Relaxed crystal structures

CoZnAs (P4/nmm), relaxed in r2SCAN:
{"group": "P4/nmm", "origin": 2, "cell": {"a": 3.927, "c": 5.488}, "sites": [["Co", "2a", 0.75, 0.25, 0], ["Zn", "2c", 0.25, 0.25, 0.2958], ["As", "2c", 0.25, 0.25, 0.7471]]}
